Relaxed point defects in Sn2W3O8 (R3m)

Each is one defect in a periodic cell, named by the atoms that it adds and removes. Nearby atoms may have rearranged, and its site needn't be the most stable one. Unless it was free, the lattice is the bulk crystal's, which may come from another functional.

One O vacancy (O31Sn8W12, charge +2), loosely relaxed in r2SCAN+rVV10:
51
Lattice="-5.704 -3.2932 6.8855 0 6.5864 6.8855 -5.704 3.2932 -6.8855" pbc="T T T"
Sn -5.704 3.262 -4.529
O -5.7 1.659 -1.223
O -7.111 4.112 -1.211
O -4.294 4.114 -1.21
O -8.586 1.644 -0.97
O -2.82 1.642 -0.977
O -5.698 6.604 -0.98
W -6.972 2.547 0.028
W -4.429 2.548 0.025
W -5.705 4.767 0.027
O -9.962 0.831 1.024
O -1.435 0.835 1.025
O -5.701 8.213 1.005
O -7.144 0.823 1.076
O -4.252 0.822 1.071
O -8.566 3.268 1.074
O -2.836 3.27 1.072
O -7.118 5.778 1.07
O -4.286 5.779 1.068
O -5.698 3.314 1.481
Sn -5.696 0.093 2.443
Sn -8.473 4.882 2.433
Sn -2.949 4.88 2.436
Sn -5.693 6.594 4.343
Sn -8.56 1.643 4.363
Sn -2.864 1.624 4.371
O -5.698 -1.613 5.636
O -9.939 5.735 5.628
O -1.463 5.736 5.629
O -7.117 0.871 5.743
O -8.497 3.286 5.713
O -2.896 3.276 5.711
O -4.303 5.737 5.705
O -7.098 5.754 5.708
O -4.299 0.865 5.76
W -6.96 -0.741 6.895
W -4.444 -0.733 6.899
W -9.796 4.204 6.881
W -7.133 4.173 6.95
W -1.598 4.204 6.884
W -8.547 6.388 6.892
W -2.865 6.38 6.886
W -5.742 1.664 6.984
W -4.245 4.126 6.955
O -7.137 2.484 8.067
O -4.282 2.472 8.064
O -5.693 4.944 8.07
O -5.683 0.129 8.333
O -8.494 4.893 8.335
O -2.908 4.897 8.335
Sn -5.703 3.282 11.192

One O vacancy (O31Sn8W12, charge +1, atomic moments summing to 0.7 μB), loosely relaxed in r2SCAN+rVV10:
51
Lattice="-5.704 -3.2932 6.8855 0 6.5864 6.8855 -5.704 3.2932 -6.8855" pbc="T T T"
Sn -5.701 3.27 -4.505
O -5.7 1.666 -1.217
O -7.115 4.116 -1.223
O -4.286 4.114 -1.22
O -8.55 1.641 -0.991
O -2.852 1.638 -0.987
O -5.703 6.604 -0.969
W -6.978 2.566 0.02
W -4.426 2.566 0.021
W -5.701 4.766 0.026
O -5.699 8.206 1.047
O -9.96 0.824 1.08
O -7.135 0.833 1.076
O -4.267 0.833 1.077
O -1.441 0.826 1.082
O -8.555 3.282 1.081
O -2.848 3.284 1.081
O -7.121 5.769 1.079
O -4.275 5.769 1.077
O -5.703 3.297 1.478
Sn -5.703 0.036 2.414
Sn -8.537 4.926 2.411
Sn -2.866 4.929 2.409
Sn -8.564 1.641 4.342
Sn -2.844 1.643 4.344
Sn -5.699 6.607 4.344
O -5.701 -1.629 5.683
O -7.109 0.83 5.676
O -4.294 0.829 5.68
O -8.515 3.305 5.674
O -2.887 3.303 5.679
O -7.118 5.747 5.68
O -4.285 5.742 5.68
O -9.951 5.751 5.671
O -1.452 5.75 5.677
W -6.989 -0.734 6.912
W -4.414 -0.73 6.909
W -9.808 4.195 6.909
W -1.597 4.195 6.914
W -8.541 6.413 6.912
W -2.868 6.408 6.913
W -5.708 1.471 6.952
W -7.262 4.208 6.952
W -4.142 4.202 6.959
O -7.11 2.475 7.987
O -4.292 2.474 7.994
O -5.703 4.934 8.014
O -5.7 0.009 8.375
O -8.537 4.936 8.382
O -2.867 4.935 8.387
Sn -5.705 3.29 11.24

One W vacancy (O32Sn8W11, charge -4), loosely relaxed in r2SCAN+rVV10:
51
Lattice="-5.704 -3.2932 6.8855 0 6.5864 6.8855 -5.704 3.2932 -6.8855" pbc="T T T"
Sn -5.706 3.328 -4.501
O -4.335 4.1 -1.258
O -5.7 1.646 -1.181
O -7.162 4.092 -1.18
O -2.873 1.643 -0.987
O -5.713 6.585 -0.974
O -8.406 1.563 -0.939
W -4.433 2.577 0.028
W -5.709 4.74 0.045
W -7.054 2.566 0.115
O -2.849 3.297 1.029
O -7.084 0.793 1.132
O -4.247 0.831 1.099
O -1.418 0.826 1.064
O -7.108 5.789 1.104
O -4.276 5.762 1.068
O -5.712 8.211 1.107
O -9.88 0.674 1.23
O -8.366 3.276 1.243
O -5.647 3.327 1.531
Sn -2.822 4.921 2.337
Sn -5.665 -0.027 2.403
Sn -8.568 4.928 2.389
Sn -8.611 1.678 4.309
Sn -2.929 1.571 4.418
Sn -5.741 6.61 4.413
O -7.191 0.859 5.528
O -5.795 -1.586 5.613
O -4.377 0.89 5.615
O -8.579 3.352 5.615
O -2.841 3.325 5.655
O -1.445 5.742 5.653
O -9.973 5.801 5.693
O -7.125 5.76 5.699
O -4.262 5.75 5.675
O -5.707 3.307 5.908
W -6.897 -0.682 6.82
W -5.706 1.371 6.842
W -9.814 4.225 6.926
W -7.305 4.196 6.907
W -4.122 4.186 6.928
W -1.583 4.211 6.927
W -2.835 6.417 6.924
W -8.603 6.472 6.996
O -7.133 2.467 7.906
O -4.26 2.467 7.962
O -5.692 4.911 7.981
O -5.672 -0.009 8.222
O -8.559 4.873 8.412
O -2.847 4.943 8.397
Sn -5.68 3.399 11.301

One W vacancy (O32Sn8W11, charge -2), loosely relaxed in r2SCAN+rVV10:
51
Lattice="-5.704 -3.2932 6.8855 0 6.5864 6.8855 -5.704 3.2932 -6.8855" pbc="T T T"
Sn -5.691 3.294 -4.48
O -4.321 4.102 -1.25
O -5.719 1.652 -1.18
O -7.152 4.104 -1.188
O -2.859 1.645 -0.997
O -5.707 6.585 -0.978
O -8.444 1.586 -0.937
W -4.446 2.569 0.016
W -5.704 4.747 0.046
W -7.074 2.574 0.103
O -2.823 3.253 1.009
O -7.098 0.806 1.133
O -4.25 0.826 1.092
O -1.428 0.834 1.064
O -7.109 5.793 1.104
O -4.254 5.752 1.067
O -5.717 8.206 1.105
O -9.909 0.689 1.232
O -8.394 3.297 1.235
O -5.657 3.315 1.513
Sn -2.785 4.907 2.314
Sn -5.671 -0.011 2.399
Sn -8.542 4.925 2.406
Sn -8.601 1.681 4.331
Sn -2.844 1.612 4.383
Sn -5.763 6.621 4.394
O -8.562 3.345 5.637
O -5.828 -1.638 5.68
O -7.163 0.844 5.678
O -4.345 0.923 5.675
O -2.846 3.312 5.673
O -4.262 5.748 5.665
O -1.436 5.745 5.668
O -9.979 5.791 5.691
O -7.141 5.776 5.707
O -5.711 3.29 5.897
W -6.919 -0.79 6.806
W -5.624 1.443 6.803
W -9.818 4.22 6.93
W -7.298 4.221 6.904
W -4.134 4.206 6.921
W -1.567 4.2 6.925
W -2.855 6.409 6.916
W -8.62 6.492 6.996
O -7.076 2.472 7.89
O -4.288 2.462 7.952
O -5.693 4.92 7.987
O -5.808 0.054 8.17
O -8.554 4.892 8.401
O -2.857 4.942 8.377
Sn -5.668 3.31 11.265

One W vacancy (O32Sn8W11, charge -3, atomic moments summing to 0.9 μB), loosely relaxed in r2SCAN+rVV10:
51
Lattice="-5.704 -3.2932 6.8855 0 6.5864 6.8855 -5.704 3.2932 -6.8855" pbc="T T T"
Sn -5.708 3.315 -4.49
O -4.332 4.101 -1.257
O -5.712 1.648 -1.177
O -7.163 4.095 -1.174
O -2.868 1.639 -0.992
O -5.713 6.588 -0.973
O -8.426 1.575 -0.926
W -4.438 2.574 0.019
W -5.707 4.744 0.046
W -7.063 2.568 0.118
O -2.832 3.282 1.012
O -7.087 0.797 1.139
O -4.246 0.83 1.094
O -1.421 0.832 1.056
O -7.11 5.794 1.104
O -4.265 5.758 1.066
O -5.718 8.21 1.107
O -9.891 0.676 1.243
O -8.371 3.286 1.258
O -5.644 3.323 1.522
Sn -2.806 4.915 2.323
Sn -5.661 -0.023 2.403
Sn -8.564 4.936 2.399
Sn -8.613 1.682 4.31
Sn -2.889 1.592 4.404
Sn -5.752 6.615 4.407
O -5.813 -1.605 5.633
O -7.179 0.851 5.572
O -4.371 0.902 5.624
O -8.57 3.35 5.628
O -2.842 3.317 5.668
O -4.261 5.749 5.676
O -1.438 5.743 5.665
O -9.976 5.8 5.7
O -7.133 5.769 5.707
O -5.706 3.304 5.902
W -6.909 -0.727 6.804
W -5.672 1.404 6.811
W -9.816 4.222 6.93
W -7.302 4.208 6.906
W -4.124 4.196 6.928
W -1.579 4.208 6.931
W -2.843 6.412 6.925
W -8.61 6.481 7.004
O -7.108 2.464 7.893
O -4.275 2.46 7.946
O -5.692 4.912 7.983
O -5.713 0.006 8.179
O -8.556 4.877 8.409
O -2.852 4.942 8.395
Sn -5.673 3.358 11.288

One W vacancy (O32Sn8W11, charge -1, atomic moments summing to 0.9 μB), loosely relaxed in r2SCAN+rVV10:
51
Lattice="-5.704 -3.2932 6.8855 0 6.5864 6.8855 -5.704 3.2932 -6.8855" pbc="T T T"
Sn -5.738 3.273 -4.473
O -7.159 4.108 -1.165
O -4.32 4.111 -1.244
O -5.706 1.663 -1.144
O -2.862 1.658 -0.996
O -5.698 6.579 -0.982
O -8.414 1.568 -0.922
W -4.432 2.573 0.021
W -5.695 4.751 0.045
W -7.107 2.587 0.14
O -1.424 0.836 1.048
O -2.823 3.253 0.997
O -7.113 0.811 1.132
O -4.249 0.828 1.082
O -7.097 5.793 1.1
O -4.264 5.758 1.088
O -5.711 8.199 1.096
O -9.926 0.683 1.247
O -8.397 3.314 1.256
O -5.66 3.281 1.513
Sn -2.776 4.898 2.318
Sn -5.666 -0.021 2.393
Sn -8.55 4.979 2.416
Sn -8.602 1.676 4.316
Sn -2.833 1.624 4.368
Sn -5.779 6.634 4.421
O -8.57 3.335 5.639
O -5.812 -1.641 5.664
O -7.164 0.845 5.669
O -4.337 0.921 5.658
O -2.841 3.309 5.664
O -4.259 5.748 5.655
O -1.434 5.745 5.66
O -9.987 5.792 5.712
O -7.145 5.757 5.736
O -5.719 3.291 5.893
W -6.903 -0.789 6.784
W -5.617 1.432 6.787
W -9.816 4.208 6.928
W -7.297 4.205 6.904
W -4.126 4.207 6.91
W -1.571 4.201 6.915
W -2.852 6.407 6.908
W -8.649 6.511 7.025
O -7.076 2.47 7.882
O -4.286 2.46 7.936
O -5.693 4.915 7.971
O -5.805 0.052 8.157
O -8.527 4.913 8.398
O -2.854 4.943 8.37
Sn -5.673 3.296 11.253

One Sn vacancy (O32Sn7W12, charge -2), loosely relaxed in r2SCAN+rVV10:
51
Lattice="-5.704 -3.2932 6.8855 0 6.5864 6.8855 -5.704 3.2932 -6.8855" pbc="T T T"
Sn -5.702 3.293 -4.518
O -7.116 4.107 -1.254
O -5.702 1.659 -1.248
O -4.288 4.108 -1.25
O -8.551 1.645 -0.995
O -2.855 1.646 -0.994
O -5.702 6.578 -0.994
W -6.979 2.559 0.015
W -4.429 2.558 0.015
W -5.704 4.763 0.015
O -9.954 0.839 1.093
O -7.124 0.848 1.065
O -4.28 0.847 1.062
O -1.449 0.839 1.094
O -8.53 3.287 1.065
O -2.875 3.288 1.064
O -7.111 5.747 1.059
O -4.294 5.746 1.062
O -5.702 8.203 1.095
O -5.703 3.294 1.477
Sn -5.702 0.044 2.398
Sn -8.518 4.923 2.398
Sn -2.887 4.922 2.399
Sn -8.537 1.662 4.366
Sn -2.872 1.661 4.366
Sn -5.705 6.563 4.365
O -5.702 -1.57 5.66
O -7.113 0.854 5.689
O -4.291 0.853 5.692
O -8.518 3.292 5.696
O -2.885 3.292 5.695
O -9.914 5.724 5.658
O -7.109 5.733 5.695
O -4.295 5.732 5.691
O -1.489 5.724 5.659
O -5.702 3.291 5.962
W -6.948 -0.743 6.886
W -4.459 -0.745 6.886
W -9.823 4.236 6.886
W -1.582 4.237 6.887
W -8.579 6.39 6.887
W -2.827 6.39 6.886
W -5.703 1.466 6.963
W -7.283 4.208 6.966
W -4.122 4.208 6.964
O -7.119 2.475 8.033
O -4.283 2.473 8.033
O -5.702 4.932 8.036
O -5.704 -0.034 8.386
O -8.588 4.959 8.387
O -2.819 4.959 8.386

One Sn vacancy (O32Sn7W12, charge -1, atomic moments summing to 1 μB), loosely relaxed in r2SCAN+rVV10:
51
Lattice="-5.704 -3.2932 6.8855 0 6.5864 6.8855 -5.704 3.2932 -6.8855" pbc="T T T"
Sn -5.707 3.279 -4.507
O -7.114 4.111 -1.251
O -5.701 1.663 -1.24
O -4.287 4.111 -1.247
O -8.543 1.644 -0.997
O -2.86 1.644 -0.997
O -5.702 6.59 -0.995
W -6.983 2.565 0.012
W -4.422 2.564 0.013
W -5.702 4.761 0.012
O -9.956 0.844 1.104
O -7.125 0.846 1.062
O -4.278 0.845 1.063
O -1.447 0.842 1.099
O -8.533 3.287 1.063
O -2.869 3.287 1.062
O -7.11 5.752 1.064
O -4.293 5.75 1.071
O -5.703 8.191 1.095
O -5.703 3.298 1.468
Sn -5.703 0.026 2.401
Sn -8.524 4.914 2.406
Sn -2.877 4.911 2.408
Sn -8.54 1.651 4.347
Sn -2.868 1.65 4.349
Sn -5.706 6.559 4.382
O -5.699 -1.584 5.674
O -7.112 0.847 5.674
O -4.29 0.847 5.68
O -8.526 3.288 5.686
O -2.881 3.287 5.686
O -9.923 5.738 5.708
O -7.119 5.74 5.721
O -4.289 5.74 5.716
O -1.484 5.736 5.703
O -5.705 3.297 5.952
W -6.95 -0.74 6.879
W -4.454 -0.742 6.881
W -5.703 1.458 6.946
W -9.83 4.206 6.887
W -1.577 4.209 6.885
W -8.586 6.43 6.898
W -2.825 6.427 6.896
W -7.283 4.184 6.956
W -4.124 4.185 6.955
O -7.121 2.473 8.015
O -4.282 2.472 8.017
O -5.704 4.921 8.021
O -5.702 -0.03 8.374
O -8.583 4.999 8.367
O -2.823 4.995 8.366

One interstitial O atom (O33Sn8W12, charge -2), loosely relaxed in r2SCAN+rVV10:
53
Lattice="-5.704 -3.2932 6.8855 0 6.5864 6.8855 -5.704 3.2932 -6.8855" pbc="T T T"
Sn -5.689 3.259 -4.462
O -7.155 4.084 -1.258
O -5.709 1.642 -1.225
O -4.285 4.076 -1.226
O -8.571 1.643 -0.961
O -2.845 1.633 -0.958
O -5.711 6.606 -1.043
W -5.702 4.752 -0.07
W -6.977 2.551 0.033
W -4.44 2.573 0.013
O -7.114 5.78 1.031
O -4.305 5.776 1.036
O -9.974 0.812 1.106
O -7.122 0.803 1.075
O -4.266 0.848 1.103
O -1.441 0.808 1.131
O -8.546 3.283 1.108
O -2.874 3.263 1.142
O -5.695 8.221 1.059
O -5.697 3.369 1.424
Sn -8.497 4.959 2.386
Sn -2.916 4.957 2.382
Sn -5.634 0.154 2.639
O -6.293 1.874 3.507
Sn -8.239 1.778 4.076
Sn -2.958 1.649 4.346
Sn -5.699 6.572 4.364
O -5.715 -1.637 5.724
O -4.306 0.804 5.727
O -8.496 3.321 5.654
O -2.879 3.31 5.671
O -9.956 5.778 5.651
O -7.136 5.751 5.657
O -4.27 5.752 5.675
O -1.457 5.782 5.675
O -7.171 0.799 5.775
O -5.698 3.271 5.952
W -9.823 4.201 6.859
W -7.264 4.208 6.928
W -4.149 4.206 6.949
W -1.576 4.214 6.891
W -8.535 6.413 6.929
W -6.995 -0.741 6.966
W -4.437 -0.745 6.964
W -5.728 1.452 6.96
W -2.873 6.414 6.952
O -5.706 4.903 7.939
O -7.126 2.478 8.018
O -4.281 2.466 8.002
O -5.713 -0.014 8.427
O -8.57 4.927 8.361
O -2.84 4.926 8.384
Sn -5.716 3.341 11.23

One interstitial O atom (O33Sn8W12, charge -1, atomic moments summing to 0.8 μB), loosely relaxed in r2SCAN+rVV10:
53
Lattice="-5.704 -3.2932 6.8855 0 6.5864 6.8855 -5.704 3.2932 -6.8855" pbc="T T T"
Sn -5.678 3.258 -4.464
O -7.144 4.101 -1.262
O -5.702 1.649 -1.22
O -4.271 4.086 -1.222
O -8.576 1.651 -0.975
O -5.709 6.608 -1.035
O -2.844 1.638 -0.945
W -5.701 4.76 -0.054
W -6.982 2.571 0.011
W -4.437 2.586 0.015
O -7.143 0.808 1.044
O -7.112 5.781 1.035
O -4.298 5.78 1.037
O -5.692 8.22 1.048
O -9.971 0.812 1.093
O -4.257 0.841 1.109
O -1.437 0.807 1.129
O -8.543 3.283 1.104
O -2.878 3.262 1.155
O -5.708 3.362 1.431
Sn -5.698 0.126 2.427
Sn -8.496 4.953 2.395
Sn -2.915 4.964 2.396
O -6.243 1.682 3.531
Sn -8.261 1.712 4.147
Sn -2.962 1.655 4.352
Sn -5.695 6.58 4.361
O -9.966 5.768 5.631
O -5.721 -1.617 5.714
O -4.308 0.817 5.737
O -8.49 3.314 5.653
O -2.879 3.316 5.675
O -7.132 5.752 5.66
O -4.274 5.76 5.692
O -1.451 5.778 5.669
O -7.18 0.815 5.807
O -5.699 3.283 5.966
W -9.823 4.201 6.86
W -7.276 4.211 6.93
W -1.57 4.212 6.896
W -8.558 6.41 6.9
W -2.854 6.409 6.942
W -6.995 -0.738 6.98
W -4.437 -0.737 6.962
W -5.721 1.467 6.976
W -4.136 4.21 6.951
O -7.123 2.499 8.034
O -4.28 2.485 8.017
O -5.705 4.942 7.972
O -5.706 -0.01 8.432
O -8.576 4.941 8.355
O -2.833 4.929 8.387
Sn -5.725 3.349 11.237

One interstitial W atom (O32Sn8W13, charge +4), loosely relaxed in r2SCAN+rVV10:
53
Lattice="-5.704 -3.2932 6.8855 0 6.5864 6.8855 -5.704 3.2932 -6.8855" pbc="T T T"
Sn -5.727 3.261 -4.462
O -5.681 1.682 -1.267
O -7.12 4.124 -1.25
O -4.204 4.203 -1.176
O -8.58 1.617 -1.063
O -2.849 1.664 -0.927
O -5.709 6.586 -0.939
W -6.994 2.54 -0.013
W -4.476 2.517 0.026
W -5.804 4.759 0.052
O -9.963 0.804 1.046
O -7.187 0.835 1.026
O -4.288 0.871 1.104
O -1.442 0.878 1.138
O -8.56 3.244 1.058
O -2.852 3.439 1.077
O -7.102 5.756 1.132
O -5.661 8.226 1.089
O -4.262 5.713 1.236
O -5.775 3.254 1.465
Sn -5.768 -0.033 2.361
Sn -8.532 4.907 2.452
Sn -2.934 4.72 2.929
Sn -8.551 1.617 3.837
Sn -2.857 1.68 4.349
Sn -5.737 6.535 4.386
O -8.56 3.324 5.351
O -9.984 5.768 5.565
O -5.737 -1.617 5.655
O -4.288 0.822 5.652
O -7.186 0.898 5.709
O -2.833 3.308 5.729
O -4.249 5.742 5.697
O -1.444 5.765 5.699
O -7.154 5.751 5.771
O -5.67 3.274 5.928
W -8.528 1.944 6.842
W -9.834 4.222 6.848
W -8.645 6.457 6.837
W -6.942 -0.784 6.93
W -4.408 -0.736 6.878
W -7.23 4.055 6.874
W -2.852 6.414 6.943
W -5.603 1.448 6.963
W -4.1 4.215 6.973
W -1.562 4.23 6.952
O -4.271 2.439 8.024
O -5.692 4.865 7.987
O -7.141 2.403 8.185
O -8.428 5.019 8.241
O -5.626 -0.053 8.367
O -2.831 4.974 8.411
Sn -5.758 3.312 11.181

One interstitial W atom (O32Sn8W13, charge +2), loosely relaxed in r2SCAN+rVV10:
53
Lattice="-5.704 -3.2932 6.8855 0 6.5864 6.8855 -5.704 3.2932 -6.8855" pbc="T T T"
Sn -5.697 3.311 -4.473
O -4.268 4.169 -1.457
O -7.096 4.099 -1.299
O -5.681 1.666 -1.21
O -8.555 1.678 -1.002
O -2.851 1.612 -0.922
O -5.699 6.592 -0.943
W -2.853 4.603 -0.075
W -6.973 2.579 -0.02
W -5.74 4.741 -0.011
W -4.372 2.584 0.066
O -8.555 3.294 0.996
O -4.264 0.824 1.123
O -1.437 0.823 1.126
O -9.965 0.857 1.066
O -7.147 0.857 1.067
O -7.1 5.737 1.084
O -4.178 5.714 1.125
O -5.677 8.201 1.125
O -2.852 3.249 1.457
O -5.715 3.285 1.462
Sn -5.709 0.021 2.41
Sn -8.554 4.934 2.376
Sn -2.852 5.047 2.857
Sn -8.562 1.797 3.864
Sn -2.855 1.649 4.299
Sn -5.676 6.618 4.374
O -7.141 0.879 5.43
O -4.313 0.806 5.589
O -5.727 -1.627 5.675
O -8.557 3.182 5.742
O -2.852 3.308 5.676
O -9.967 5.742 5.651
O -7.144 5.742 5.654
O -4.259 5.751 5.711
O -1.441 5.751 5.715
O -5.71 3.3 5.942
W -4.436 -0.716 6.867
W -5.669 1.45 6.875
W -4.116 4.196 6.938
W -1.589 4.195 6.938
W -9.854 4.267 6.936
W -7.26 4.267 6.936
W -8.557 6.438 6.907
W -7.033 -0.71 6.953
W -2.852 6.397 6.983
O -7.229 2.421 8.007
O -4.306 2.445 7.974
O -5.73 4.909 8.01
O -5.69 -0.006 8.349
O -2.853 4.895 8.415
O -8.557 5.002 8.377
Sn -5.736 3.326 11.259

One interstitial W atom (O32Sn8W13, charge +3, atomic moments summing to 1 μB), loosely relaxed in r2SCAN+rVV10:
53
Lattice="-5.704 -3.2932 6.8855 0 6.5864 6.8855 -5.704 3.2932 -6.8855" pbc="T T T"
Sn -5.744 3.266 -4.47
O -5.694 1.669 -1.24
O -7.1 4.117 -1.244
O -4.183 4.167 -1.138
O -8.586 1.628 -1.049
O -2.857 1.657 -0.943
O -5.693 6.574 -0.937
W -7.006 2.544 0.01
W -4.481 2.501 0.049
W -5.774 4.746 0.051
O -7.189 0.828 1.049
O -8.585 3.244 1.048
O -9.984 0.822 1.058
O -4.266 0.855 1.116
O -1.411 0.877 1.092
O -2.859 3.394 1.137
O -4.193 5.706 1.143
O -7.094 5.757 1.117
O -5.647 8.22 1.082
O -5.772 3.253 1.488
Sn -5.745 -0.009 2.392
Sn -8.579 4.907 2.392
Sn -2.986 4.853 2.886
Sn -8.674 1.585 3.859
Sn -2.909 1.644 4.394
Sn -5.737 6.538 4.396
O -7.189 0.824 5.441
O -8.582 3.243 5.441
O -5.718 -1.626 5.588
O -9.967 5.74 5.585
O -4.308 0.824 5.748
O -2.834 3.319 5.712
O -4.246 5.759 5.709
O -1.425 5.763 5.674
O -7.142 5.736 5.753
O -5.644 3.322 5.925
W -8.303 1.796 6.834
W -6.946 -0.753 6.872
W -4.451 -0.793 6.852
W -5.784 1.556 6.949
W -7.241 4.093 6.949
W -9.825 4.24 6.871
W -1.556 4.223 6.932
W -8.618 6.426 6.855
W -2.823 6.419 6.933
W -4.094 4.22 6.976
O -4.3 2.498 8.002
O -5.69 4.91 7.997
O -5.643 0.045 8.31
O -8.478 4.979 8.308
O -7.095 2.489 8.354
O -2.801 4.977 8.405
Sn -5.719 3.286 11.146

One interstitial W atom (O32Sn8W13, charge +1, atomic moments summing to 0.9 μB), loosely relaxed in r2SCAN+rVV10:
53
Lattice="-5.704 -3.2932 6.8855 0 6.5864 6.8855 -5.704 3.2932 -6.8855" pbc="T T T"
Sn -5.702 3.32 -4.477
O -4.262 4.139 -1.479
O -7.088 4.115 -1.291
O -5.684 1.66 -1.228
O -8.555 1.667 -1.012
O -2.852 1.596 -0.933
O -5.685 6.604 -0.941
W -2.845 4.634 -0.075
W -6.969 2.586 -0.014
W -4.381 2.575 0.048
W -5.705 4.746 -0.005
O -8.556 3.292 1.034
O -4.263 0.814 1.119
O -1.441 0.812 1.122
O -9.966 0.857 1.068
O -7.146 0.856 1.071
O -7.096 5.744 1.088
O -4.178 5.737 1.149
O -5.68 8.208 1.127
O -2.851 3.259 1.444
O -5.709 3.293 1.461
Sn -5.704 0.029 2.408
Sn -8.556 4.931 2.375
Sn -2.854 5.023 2.848
Sn -8.56 1.718 3.869
Sn -2.853 1.636 4.32
Sn -5.679 6.615 4.372
O -7.144 0.841 5.398
O -4.318 0.824 5.594
O -5.723 -1.633 5.654
O -8.554 3.198 5.748
O -2.852 3.31 5.672
O -9.967 5.748 5.65
O -7.144 5.749 5.655
O -4.262 5.744 5.709
O -1.44 5.744 5.713
O -5.724 3.313 5.943
W -7.026 -0.723 6.932
W -4.44 -0.706 6.87
W -5.706 1.455 6.877
W -4.118 4.188 6.942
W -1.588 4.188 6.942
W -9.847 4.277 6.944
W -7.265 4.278 6.945
W -8.558 6.449 6.908
W -2.853 6.389 6.979
O -7.228 2.448 8.035
O -4.313 2.453 7.977
O -5.727 4.918 8.012
O -5.7 0 8.344
O -2.853 4.889 8.419
O -8.558 5.022 8.388
Sn -5.735 3.321 11.256

One interstitial Sn atom (O32Sn9W12, charge +4), loosely relaxed in r2SCAN+rVV10:
53
Lattice="-5.704 -3.2932 6.8855 0 6.5864 6.8855 -5.704 3.2932 -6.8855" pbc="T T T"
Sn -5.804 3.227 -4.45
O -5.729 1.663 -1.27
O -7.135 4.11 -1.268
O -4.32 4.091 -1.264
O -8.567 1.609 -1.022
O -2.884 1.628 -1.005
O -5.697 6.602 -1.021
W -4.445 2.538 -0.024
W -7.006 2.561 -0.034
W -5.724 4.785 -0.028
O -7.188 0.848 1.035
O -4.299 0.824 1.043
O -8.567 3.26 1.043
O -7.121 5.762 1.037
O -4.321 5.777 1.046
O -5.706 8.196 1.048
O -10.003 0.81 1.117
O -1.479 0.813 1.084
O -2.896 3.261 1.051
O -5.726 3.32 1.438
Sn -5.741 -0.06 2.302
Sn -8.557 4.925 2.362
Sn -2.914 4.896 2.393
Sn -5.842 2.892 3.604
Sn -8.62 1.586 4.331
Sn -2.856 1.63 4.315
Sn -5.771 6.542 4.411
O -4.318 0.796 5.649
O -2.867 3.29 5.646
O -5.729 -1.662 5.689
O -7.143 0.79 5.662
O -8.582 3.275 5.665
O -4.287 5.737 5.698
O -10.012 5.779 5.663
O -1.461 5.763 5.654
O -7.193 5.717 5.833
O -5.749 3.304 5.878
W -7.009 -0.753 6.901
W -4.457 -0.738 6.896
W -5.712 1.416 6.918
W -9.867 4.201 6.869
W -4.111 4.162 6.916
W -1.592 4.2 6.876
W -2.853 6.417 6.897
W -8.683 6.495 6.934
W -7.321 4.097 6.955
O -5.726 4.871 7.937
O -7.157 2.454 7.959
O -4.301 2.458 7.958
O -8.448 5.041 8.325
O -2.891 4.957 8.344
O -5.718 -0.018 8.356
Sn -5.759 3.319 11.181

One interstitial Sn atom (O32Sn9W12, charge +2), loosely relaxed in r2SCAN+rVV10:
53
Lattice="-5.704 -3.2932 6.8855 0 6.5864 6.8855 -5.704 3.2932 -6.8855" pbc="T T T"
Sn -5.711 3.263 -4.477
O -5.712 1.66 -1.217
O -7.128 4.096 -1.203
O -4.307 4.091 -1.208
O -8.55 1.636 -0.982
O -2.872 1.634 -0.984
O -5.712 6.56 -0.997
W -7.002 2.534 0.021
W -4.423 2.533 0.022
W -5.713 4.787 0.024
O -9.97 0.813 1.097
O -7.148 0.822 1.094
O -4.273 0.823 1.091
O -1.453 0.815 1.1
O -8.552 3.263 1.096
O -2.871 3.266 1.091
O -7.123 5.755 1.079
O -4.299 5.751 1.078
O -5.711 8.199 1.08
O -5.707 3.321 1.492
Sn -5.709 -0.078 2.347
Sn -8.584 4.943 2.394
Sn -2.839 4.942 2.395
Sn -5.764 2.785 3.678
Sn -5.712 6.606 4.346
Sn -8.611 1.612 4.376
Sn -2.831 1.62 4.373
O -5.711 -1.652 5.698
O -7.128 0.788 5.677
O -4.297 0.791 5.683
O -8.574 3.292 5.668
O -2.848 3.295 5.667
O -9.979 5.746 5.665
O -7.146 5.746 5.677
O -4.273 5.747 5.672
O -1.437 5.75 5.67
O -5.708 3.274 5.863
W -6.993 -0.754 6.929
W -4.432 -0.755 6.931
W -9.847 4.196 6.907
W -7.312 4.198 6.917
W -4.108 4.201 6.918
W -1.579 4.199 6.908
W -8.571 6.4 6.909
W -2.852 6.399 6.909
W -5.713 1.431 6.952
O -7.126 2.465 7.965
O -4.296 2.466 7.968
O -5.71 4.895 7.963
O -5.714 -0.031 8.391
O -8.573 4.931 8.364
O -2.85 4.931 8.367
Sn -5.709 3.304 11.234

One interstitial Sn atom (O32Sn9W12, charge +1, atomic moments summing to 0.6 μB), loosely relaxed in r2SCAN+rVV10:
53
Lattice="-5.704 -3.2932 6.8855 0 6.5864 6.8855 -5.704 3.2932 -6.8855" pbc="T T T"
Sn -5.714 3.294 -4.471
O -5.713 1.652 -1.229
O -7.123 4.097 -1.204
O -4.307 4.096 -1.206
O -8.558 1.63 -0.987
O -2.867 1.63 -0.988
O -5.713 6.563 -0.973
W -6.994 2.542 0.013
W -4.433 2.544 0.013
W -5.713 4.758 0.03
O -9.982 0.819 1.078
O -7.152 0.814 1.086
O -4.273 0.816 1.083
O -1.444 0.82 1.08
O -8.557 3.256 1.086
O -2.868 3.257 1.086
O -7.122 5.752 1.101
O -4.301 5.752 1.101
O -5.711 8.205 1.101
O -5.712 3.287 1.483
Sn -5.712 -0.053 2.353
Sn -8.58 4.92 2.4
Sn -2.844 4.92 2.401
Sn -5.723 2.853 3.696
Sn -8.611 1.646 4.305
Sn -2.818 1.65 4.309
Sn -5.712 6.587 4.356
O -5.712 -1.65 5.671
O -7.137 0.795 5.662
O -4.289 0.798 5.665
O -8.583 3.291 5.683
O -2.841 3.291 5.684
O -9.985 5.737 5.675
O -7.152 5.74 5.683
O -4.27 5.738 5.678
O -1.434 5.739 5.681
O -5.711 3.288 5.898
W -6.99 -0.748 6.907
W -4.436 -0.748 6.908
W -5.714 1.431 6.933
W -9.846 4.191 6.929
W -7.32 4.195 6.931
W -4.105 4.196 6.932
W -1.579 4.191 6.93
W -8.575 6.396 6.917
W -2.851 6.396 6.916
O -7.126 2.457 7.967
O -4.298 2.457 7.97
O -5.711 4.9 7.975
O -5.714 -0.029 8.372
O -8.576 4.932 8.384
O -2.85 4.933 8.385
Sn -5.712 3.28 11.238
